Relaxed structures: P6422 TaSi2(0001) on Fm-3m Cu(100)

5 cells of TaSi2(0001) on 15 of Cu(100), with [1-100] along [01-2]; the film is strained by +0.4% and −3.3% in the plane and +0.7% along its normal. The learned potential PET-MAD placed the film on the substrate, for up to three pairs of terminations. DFT then relaxed up to 6 Å on each side of the interface, with the rest of the substrate held and the rest of the film rigid, and the same atoms of each slab alone.

The interface (105 Cu, 60 Si and 30 Ta atoms), relaxed in r2SCAN+rVV10:
195
Lattice="2.5239 7.5718 0 -12.6197 0 0 0 0 38.4" pbc="T T F"
Cu -10.096 2.523 7.389
Cu -7.572 2.523 7.389
Cu -5.048 2.523 7.389
Cu -2.524 2.523 7.389
Cu 0 2.523 7.389
Cu -10.096 5.047 7.389
Cu -7.572 5.047 7.389
Cu -5.048 5.047 7.389
Cu -2.524 5.047 7.389
Cu 0 5.047 7.389
Cu -7.572 7.57 7.389
Cu -5.048 7.57 7.389
Cu -2.524 7.57 7.389
Cu 0 7.57 7.389
Cu 2.524 7.57 7.389
Cu -11.358 1.261 9.107
Cu -8.834 1.261 9.107
Cu -6.31 1.261 9.107
Cu -3.787 1.261 9.107
Cu -1.263 1.261 9.107
Cu -8.834 3.784 9.107
Cu -6.31 3.784 9.107
Cu -3.787 3.784 9.107
Cu -1.263 3.784 9.107
Cu 1.261 3.784 9.107
Cu -8.834 6.308 9.107
Cu -6.311 6.308 9.107
Cu -3.787 6.308 9.107
Cu -1.263 6.308 9.107
Cu 1.261 6.308 9.107
Cu -10.095 0.001 10.884
Cu -7.571 0.001 10.884
Cu -5.047 0.001 10.884
Cu -2.523 0.001 10.884
Cu 0.001 0.001 10.884
Cu -10.095 2.525 10.884
Cu -7.571 2.525 10.884
Cu -5.047 2.525 10.884
Cu -2.523 2.525 10.884
Cu 0.001 2.525 10.884
Cu -10.095 5.049 10.884
Cu -7.571 5.049 10.884
Cu -5.047 5.049 10.884
Cu -2.523 5.049 10.884
Cu 0.001 5.049 10.884
Cu -11.358 1.262 12.638
Cu -8.834 1.262 12.638
Cu -6.31 1.262 12.638
Cu -3.786 1.262 12.638
Cu -1.262 1.262 12.638
Cu -8.834 3.786 12.638
Cu -6.31 3.786 12.638
Cu -3.786 3.786 12.638
Cu -1.262 3.786 12.638
Cu 1.262 3.786 12.638
Cu -8.834 6.31 12.638
Cu -6.31 6.31 12.638
Cu -3.786 6.31 12.638
Cu -1.262 6.31 12.638
Cu 1.262 6.31 12.638
Cu -7.569 0.003 14.444
Cu -2.528 0.001 14.411
Cu 0.007 0.055 14.399
Cu -10.098 2.521 14.445
Cu -5.054 2.466 14.4
Cu -2.517 2.52 14.412
Cu 0.049 2.559 14.427
Cu -7.573 5.048 14.411
Cu -5.042 5.014 14.414
Cu -2.54 5.017 14.429
Cu -10.103 5.081 14.416
Cu 0.016 5.077 14.43
Cu -2.571 7.536 14.425
Cu -10.093 0.064 14.453
Cu -7.575 2.46 14.452
Cu -3.828 1.214 16.137
Cu -1.212 1.305 16.138
Cu -6.253 3.668 16.125
Cu -8.827 3.762 16.109
Cu -6.318 6.332 16.108
Cu -8.895 6.428 16.129
Cu -3.794 3.672 16.231
Cu -1.213 3.801 16.173
Cu -11.285 3.904 16.244
Cu -3.86 6.192 16.236
Cu -1.313 6.293 16.171
Cu 1.264 6.419 16.235
Cu -6.341 1.127 16.375
Cu -8.828 1.26 16.435
Cu -11.316 1.395 16.374
Cu -7.573 5.048 17.598
Cu -2.642 0.068 17.906
Cu -2.399 2.457 17.901
Cu -2.57 4.914 17.939
Cu 0.02 5.178 17.943
Cu -7.266 2.64 18.114
Cu 0.079 2.773 18.057
Cu -9.851 3.014 18.125
Cu -5.176 4.525 18.147
Cu -9.977 5.549 18.14
Cu -5.283 7.061 18.126
Cu -2.596 7.313 18.056
Cu -7.861 7.456 18.112
Cu -0.222 0.386 18.208
Cu -4.811 2.122 18.212
Si -3.807 0.881 19.944
Si -1.231 1.626 19.938
Si -0.385 4.054 20.035
Si -2.119 6.022 20.028
Si -9.173 0.071 20.082
Si -8.478 2.436 20.083
Si -5.743 3.135 20.095
Si -10.234 4.427 20.116
Ta -7.563 5.038 20.098
Si -4.891 5.65 20.116
Si -9.384 6.939 20.088
Ta -6.542 0.596 20.199
Ta -11.111 1.91 20.199
Ta -3.084 3.555 20.197
Ta 0.577 6.525 20.196
Si -7.907 0.177 22.326
Si -5.164 0.803 22.304
Ta -2.515 1.253 22.27
Si 0.133 1.702 22.305
Si -9.744 2.328 22.326
Ta -7.063 2.76 22.336
Si -4.404 3.211 22.319
Si -1.655 3.842 22.305
Ta 1.016 4.278 22.316
Si -8.922 4.718 22.291
Si -6.204 5.36 22.291
Ta -3.522 5.8 22.316
Si -0.851 6.236 22.305
Si 1.897 6.866 22.317
Ta -8.063 7.317 22.334
Si -1.546 0.242 24.504
Si -11.582 0.755 24.512
Ta -8.825 1.253 24.509
Si -6.069 1.75 24.513
Si -3.485 2.263 24.504
Ta -0.752 2.766 24.509
Si -10.624 3.271 24.516
Si -8.04 3.783 24.516
Ta -5.294 4.281 24.506
Si -2.541 4.78 24.511
Si 0.034 5.298 24.51
Ta -9.833 5.797 24.506
Si -7.087 6.295 24.516
Si -4.502 6.806 24.515
Ta -1.755 7.312 24.509
Ta -6.554 0.495 26.736
Si -3.913 1.033 26.722
Si -1.119 1.473 26.72
Ta -11.097 2.009 26.736
Si -8.456 2.547 26.722
Si -5.662 2.988 26.72
Ta -3.021 3.524 26.736
Si -0.379 4.062 26.722
Si -10.205 4.502 26.72
Ta -7.564 5.038 26.736
Si -4.923 5.576 26.722
Si -2.129 6.017 26.72
Ta 0.513 6.553 26.736
Si -9.466 7.09 26.722
Si -6.672 7.531 26.72
Si -7.918 0.186 28.899
Si -5.186 0.802 28.897
Ta -2.515 1.25 28.898
Si 0.159 1.7 28.899
Si -9.729 2.317 28.897
Ta -7.058 2.764 28.898
Si -4.385 3.215 28.899
Si -1.653 3.831 28.897
Ta 1.018 4.279 28.898
Si -8.928 4.729 28.899
Si -6.196 5.345 28.897
Ta -3.525 5.793 28.898
Si -0.851 6.243 28.899
Si 1.881 6.86 28.897
Ta -8.068 7.307 28.898
Ta -8.817 1.254 31.011
Ta -0.74 2.768 31.011
Ta -5.283 4.283 31.011
Ta -9.826 5.797 31.011
Ta -1.75 7.311 31.011
Si -1.558 0.196 31.11
Si -11.533 0.809 31.115
Si -6.101 1.711 31.11
Si -3.456 2.323 31.115
Si -10.644 3.225 31.11
Si -8 3.837 31.115
Si -2.567 4.739 31.11
Si 0.077 5.352 31.115
Si -7.11 6.254 31.11
Si -4.466 6.866 31.115

The strained slab of P6422 TaSi2(0001) alone (60 Si and 30 Ta atoms), relaxed in r2SCAN+rVV10:
90
Lattice="2.5239 7.5718 0 -12.6197 0 0 0 0 24" pbc="T T F"
Si -9.285 0.071 6.394
Si -3.85 0.916 6.409
Si -1.184 1.588 6.408
Si -8.367 2.419 6.397
Si -5.738 3.091 6.399
Si -0.309 3.953 6.402
Si -10.286 4.622 6.4
Si -4.85 5.45 6.405
Si -2.19 6.118 6.407
Si -9.379 6.974 6.396
Ta -6.552 0.478 6.589
Ta -11.097 2.016 6.589
Ta -3.02 3.517 6.59
Ta -7.563 5.03 6.589
Ta 0.514 6.56 6.59
Si -7.925 0.166 8.675
Si -5.185 0.814 8.677
Ta -2.515 1.25 8.709
Si 0.156 1.685 8.677
Si -9.726 2.33 8.675
Ta -7.058 2.761 8.709
Si -4.391 3.195 8.676
Si -1.65 3.845 8.677
Ta 1.018 4.28 8.709
Si -8.932 4.712 8.676
Si -6.195 5.357 8.676
Ta -3.524 5.79 8.709
Si -0.855 6.226 8.677
Si 1.886 6.875 8.676
Ta -8.068 7.307 8.71
Si -1.534 0.233 10.891
Si -11.573 0.751 10.892
Ta -8.825 1.249 10.881
Si -6.077 1.746 10.892
Si -3.497 2.265 10.891
Ta -0.749 2.764 10.881
Si -10.621 3.261 10.891
Si -8.04 3.78 10.891
Ta -5.292 4.277 10.881
Si -2.544 4.776 10.892
Si 0.037 5.294 10.892
Ta -9.835 5.792 10.881
Si -7.087 6.29 10.892
Si -4.506 6.808 10.89
Ta -1.758 7.306 10.881
Ta -6.554 0.491 13.113
Si -3.913 1.029 13.099
Si -1.119 1.47 13.097
Ta -11.097 2.006 13.113
Si -8.456 2.544 13.099
Si -5.662 2.984 13.097
Ta -3.021 3.52 13.113
Si -0.379 4.058 13.099
Si -10.205 4.499 13.097
Ta -7.564 5.035 13.113
Si -4.922 5.572 13.099
Si -2.129 6.013 13.097
Ta 0.513 6.549 13.113
Si -9.465 7.087 13.099
Si -6.672 7.527 13.097
Si -7.918 0.182 15.276
Si -5.186 0.799 15.274
Ta -2.515 1.246 15.275
Si 0.159 1.697 15.276
Si -9.729 2.313 15.274
Ta -7.058 2.761 15.275
Si -4.384 3.211 15.276
Si -1.653 3.827 15.274
Ta 1.018 4.275 15.275
Si -8.928 4.725 15.276
Si -6.196 5.342 15.274
Ta -3.525 5.789 15.275
Si -0.851 6.24 15.276
Si 1.881 6.856 15.274
Ta -8.068 7.304 15.275
Ta -8.817 1.25 17.388
Ta -0.74 2.765 17.388
Ta -5.283 4.279 17.388
Ta -9.826 5.793 17.388
Ta -1.75 7.308 17.388
Si -1.557 0.193 17.487
Si -11.533 0.805 17.492
Si -6.1 1.707 17.487
Si -3.456 2.319 17.492
Si -10.644 3.221 17.487
Si -7.999 3.834 17.492
Si -2.567 4.736 17.487
Si 0.077 5.348 17.492
Si -7.11 6.25 17.487
Si -4.466 6.862 17.492
